Relaxed surfaces of Hf5ZnSnSb2 (Cmcm)

Miller indices refer to the conventional cell with roughly a = 14.9 Å, b = 8.6 Å, c = 5.8 Å. A slab's termination, or an adsorbate's site, needn't be the most stable one. Unless it was free, the lattice is the bulk crystal's, which may come from another functional.

A (100) slab (20 Hf, 8 Sb, 4 Sn and 4 Zn atoms), relaxed in r2SCAN:
36
Lattice="5.7607 0 0 0 8.5549 0 0 0 28.1475" pbc="T T F"
Sb 1.44 2.537 7.394
Sb 4.321 6.018 7.394
Hf 0 0 8.021
Hf 2.88 0 8.021
Hf 4.321 3.092 8.341
Hf 1.44 5.463 8.341
Zn 0 4.277 10.304
Zn 2.88 4.277 10.304
Sn 4.321 1.001 10.403
Hf 1.44 1.985 10.376
Hf 4.321 6.57 10.376
Sn 1.44 7.554 10.403
Hf 4.321 3.167 12.344
Hf 1.44 5.388 12.344
Hf 0 0 12.859
Hf 2.88 0 12.859
Sb 1.44 2.61 13.238
Sb 4.321 5.945 13.238
Sb 4.321 1.668 14.91
Sb 1.44 6.887 14.91
Hf 0 4.277 15.288
Hf 2.88 4.277 15.288
Hf 1.44 1.111 15.803
Hf 4.321 7.444 15.803
Sn 1.44 3.276 17.744
Sn 4.321 5.279 17.744
Zn 0 0 17.843
Zn 2.88 0 17.843
Hf 4.321 2.293 17.772
Hf 1.44 6.262 17.772
Hf 1.44 1.185 19.807
Hf 4.321 7.37 19.807
Hf 0 4.277 20.126
Hf 2.88 4.277 20.126
Sb 4.321 1.74 20.754
Sb 1.44 6.815 20.754

A (110) slab (20 Hf, 8 Sb, 4 Sn and 4 Zn atoms), relaxed in r2SCAN:
36
Lattice="5.7607 0 0 0 8.5663 0 0 0 28.1582" pbc="T T F"
Sb 4.321 2.54 7.389
Sn 1.44 6.002 7.437
Hf 0.012 0.014 8.054
Hf 2.869 0.014 8.054
Hf 1.44 3.08 8.31
Hf 4.321 5.451 8.333
Zn 0.025 4.31 10.28
Zn 2.856 4.31 10.28
Sb 1.44 1.041 10.417
Hf 4.321 2 10.375
Sb 4.321 7.572 10.411
Hf 1.44 6.633 10.454
Hf 1.44 3.214 12.335
Hf 4.321 5.393 12.33
Hf 0.002 0.008 12.847
Hf 2.879 0.008 12.847
Sn 4.321 2.622 13.259
Sb 1.44 5.968 13.277
Sn 1.44 1.695 14.899
Sb 4.321 6.915 14.881
Hf 2.882 4.309 15.311
Hf 5.759 4.309 15.311
Hf 4.321 1.103 15.823
Hf 1.44 7.491 15.828
Sb 4.321 3.277 17.741
Sb 1.44 5.312 17.747
Hf 4.321 6.25 17.705
Hf 1.44 2.317 17.783
Zn 2.905 0.008 17.878
Zn 5.736 0.008 17.878
Hf 4.321 1.237 19.848
Hf 1.44 7.432 19.825
Hf 2.892 4.303 20.104
Hf 5.749 4.303 20.104
Sn 4.321 6.881 20.721
Sb 1.44 1.778 20.769

A (011) slab (50 Hf, 20 Sb, 10 Sn and 10 Zn atoms), relaxed in r2SCAN:
90
Lattice="10.3137 0 0 0 14.8438 0 0 0 25.872" pbc="T T F"
Sn 6.498 0 7.625
Zn 3.639 0 7.676
Sb 6.112 4.667 7.694
Sb 6.112 10.177 7.694
Hf 1.661 1.868 7.939
Zn 8.388 7.422 7.899
Hf 1.661 12.976 7.939
Sb 0.195 4.477 8.06
Sb 0.195 10.367 8.06
Hf 8.135 2.499 8.21
Hf 3.16 4.806 8.221
Hf 3.16 10.037 8.221
Hf 8.135 12.344 8.21
Sn 9.838 0 8.527
Hf 0.711 7.422 8.474
Hf 5.744 7.422 8.481
Hf 4.89 2.183 8.844
Hf 4.89 12.661 8.844
Sn 3.228 7.422 9.689
Hf 8.264 5.385 9.786
Hf 8.264 9.458 9.786
Hf 2.159 0 10.42
Sb 2.645 2.912 10.426
Sb 2.645 11.932 10.426
Zn 4.894 0 10.511
Hf 7.605 0 10.516
Hf 9.981 2.442 10.468
Hf 4.826 4.979 10.545
Hf 4.826 9.865 10.545
Hf 9.981 12.402 10.468
Zn 9.831 7.422 10.732
Sb 7.007 2.879 10.844
Sb 7.007 11.965 10.844
Hf 1.429 5.496 11.009
Hf 1.429 9.348 11.009
Sn 6.649 7.422 11.248
Sn 10.063 0 12.276
Hf 4.655 1.987 12.398
Hf 4.655 12.857 12.398
Sb 9.42 4.598 12.595
Hf 3.983 7.422 12.566
Sb 9.42 10.246 12.595
Zn 6.435 0 12.936
Hf 1.278 2.531 12.936
Hf 6.435 4.927 12.936
Zn 1.278 7.422 12.936
Hf 6.435 9.917 12.936
Hf 1.278 12.313 12.936
Sb 3.451 4.598 13.277
Hf 8.888 7.422 13.306
Sb 3.451 10.246 13.277
Hf 8.215 1.987 13.474
Hf 8.215 12.857 13.474
Sn 2.808 0 13.596
Sn 6.222 7.422 14.624
Hf 1.128 5.496 14.863
Hf 1.128 9.348 14.863
Sb 5.864 2.879 15.028
Sb 5.864 11.965 15.028
Zn 3.04 7.422 15.14
Hf 8.044 4.979 15.327
Hf 8.044 9.865 15.327
Hf 5.266 0 15.356
Zn 7.977 0 15.361
Hf 2.889 2.442 15.404
Sb 10.226 2.912 15.446
Sb 10.226 11.932 15.446
Hf 2.889 12.402 15.404
Hf 0.398 0 15.452
Hf 4.606 5.385 16.086
Hf 4.606 9.458 16.086
Sn 9.642 7.422 16.183
Hf 7.981 2.183 17.028
Hf 7.981 12.661 17.028
Sn 3.032 0 17.345
Hf 1.846 7.422 17.398
Hf 7.127 7.422 17.391
Hf 4.736 2.499 17.662
Hf 9.711 4.806 17.651
Hf 9.711 10.037 17.651
Hf 4.736 12.344 17.662
Sb 2.362 4.477 17.812
Sb 2.362 10.367 17.812
Hf 0.896 1.868 17.933
Hf 0.896 12.976 17.933
Zn 4.482 7.422 17.973
Sn 6.373 0 18.247
Zn 9.232 0 18.196
Sb 6.758 4.667 18.178
Sb 6.758 10.177 18.178

A (312) slab (50 Hf, 20 Sb, 10 Sn and 10 Zn atoms), relaxed in r2SCAN:
90
Lattice="10.3231 0 0 -0.0188 14.8241 0 0 0 25.8605" pbc="T T F"
Zn 5.23 14.78 7.415
Sb 8.114 14.766 7.48
Sn 7.695 4.554 7.631
Zn 10.079 7.743 7.8
Sb 7.741 10.147 7.765
Hf 3.317 1.775 7.935
Sb 1.839 4.365 8.008
Hf 3.289 12.91 7.956
Hf 9.766 2.406 8.134
Sn 1.758 10.26 8.107
Hf 4.796 4.767 8.18
Hf 4.755 10.028 8.208
Hf 9.745 12.357 8.231
Hf 2.356 7.275 8.439
Hf 7.403 7.332 8.427
Sb 1.183 14.786 8.569
Hf 6.523 2.055 8.831
Hf 6.449 12.694 8.862
Hf 9.881 5.488 9.51
Sb 4.88 7.415 9.662
Hf 9.843 9.435 9.968
Hf 9.158 0.034 10.414
Hf 1.283 2.435 10.431
Sb 4.286 2.862 10.398
Hf 6.433 4.964 10.528
Sn 4.235 11.876 10.477
Hf 1.238 12.36 10.484
Hf 3.713 14.783 10.508
Hf 6.416 9.83 10.564
Zn 6.45 14.804 10.616
Zn 1.16 7.345 10.72
Sn 8.664 2.963 10.777
Sb 8.574 11.97 10.847
Hf 3.104 5.476 10.967
Hf 3.023 9.292 10.969
Sb 8.216 7.364 11.217
Sb 1.257 0.006 12.238
Hf 6.313 2.031 12.371
Hf 6.258 12.808 12.442
Sn 0.72 4.636 12.531
Hf 5.59 7.39 12.597
Sb 0.721 10.259 12.619
Zn 8.037 0.01 12.93
Hf 2.885 2.471 12.897
Hf 8.007 4.96 12.948
Zn 2.866 7.422 12.93
Hf 8.048 9.884 12.912
Hf 2.847 12.373 12.964
Sb 5.011 4.585 13.241
Hf 0.142 7.455 13.263
Sn 5.012 10.208 13.329
Hf 9.797 2.037 13.419
Hf 9.742 12.814 13.489
Sb 4.494 0.015 13.622
Sb 7.839 7.481 14.644
Hf 2.709 5.553 14.892
Hf 2.628 9.369 14.894
Sb 7.481 2.874 15.013
Zn 4.571 7.5 15.141
Sn 7.39 11.882 15.083
Zn 9.605 0.041 15.244
Hf 9.639 5.015 15.297
Hf 9.622 9.881 15.332
Hf 2.019 0.061 15.352
Hf 4.494 2.485 15.376
Sn 1.497 2.968 15.383
Hf 4.449 12.41 15.429
Hf 6.897 14.811 15.446
Sb 1.445 11.983 15.463
Hf 6.212 5.409 15.892
Sb 0.852 7.43 16.198
Hf 6.173 9.356 16.35
Hf 9.606 2.151 16.998
Hf 9.532 12.79 17.029
Sb 4.549 0.059 17.292
Hf 8.652 7.513 17.433
Hf 3.375 7.569 17.422
Hf 6.31 2.487 17.63
Hf 0.977 4.816 17.652
Hf 0.935 10.078 17.681
Hf 6.289 12.439 17.727
Sn 3.973 4.585 17.754
Hf 2.443 1.934 17.904
Sb 3.893 10.479 17.853
Hf 2.415 13.069 17.925
Sb 8.314 4.698 18.096
Zn 5.976 7.102 18.06
Sn 8.36 10.29 18.229
Zn 0.502 0.064 18.446
Sb 7.941 0.078 18.38
